Relaxed structures from a DFT study of gaseous Si(vinyl)3; name: trivinylsilicon

They can include metastable forms and fragments. An ion may have rearranged or come apart. Learned potentials proposed many of the starting structures.

The neutral form of Si(vinyl)3 (6 C, 9 H and 1 Si atoms, doublet), relaxed in ωB97X-D3(BJ):
16
pbc="F F F"
Si -0.146 -0.39 -0.601
C 2.649 0.016 -0.409
C 1.609 -0.812 -0.209
H 2.509 1.044 -0.762
H 3.684 -0.296 -0.225
H 1.826 -1.828 0.147
C -1.465 2.108 -0.771
C -0.408 1.359 -1.131
H -2.226 1.737 -0.074
H -1.616 3.124 -1.155
H 0.308 1.795 -1.841
C -1.064 -1.803 1.673
C -1.371 -1.004 0.637
H -1.831 -2.198 2.35
H -0.03 -2.094 1.891
H -2.429 -0.757 0.479

The cation of Si(vinyl)3 (6 C, 9 H and 1 Si atoms, charge +1, singlet), relaxed in ωB97X-D3(BJ):
16
pbc="F F F"
Si -0.001 -0.003 -0.004
C 2.682 -0.078 -0.593
C 1.667 -0.697 0.042
H 2.546 0.853 -1.155
H 3.7 -0.483 -0.577
H 1.869 -1.625 0.586
C -1.559 2.053 -0.952
C -0.32 1.523 -0.919
H -2.411 1.595 -0.438
H -1.772 2.977 -1.501
H 0.489 2.031 -1.454
C -1.121 -1.968 1.556
C -1.35 -0.835 0.863
H -1.926 -2.488 2.088
H -0.128 -2.427 1.624
H -2.366 -0.428 0.834

The anion of Si(vinyl)3 (6 C, 9 H and 1 Si atoms, charge -1, singlet), relaxed in ωB97X-D3(BJ):
16
pbc="F F F"
Si -0.172 -1.109 0.207
C 1.023 0.416 2.426
C 1.142 -0.521 1.465
H 1.819 0.625 3.156
H 0.107 1.014 2.527
H 2.097 -1.076 1.451
C -2.515 0.613 0.05
C -1.177 0.518 0.013
H -3.137 -0.279 0.204
H -3.052 1.567 -0.071
H -0.616 1.456 -0.148
C 0.644 -0.402 -2.534
C 0.925 -0.986 -1.353
H 1.318 -0.458 -3.403
H -0.291 0.156 -2.684
H 1.885 -1.532 -1.305
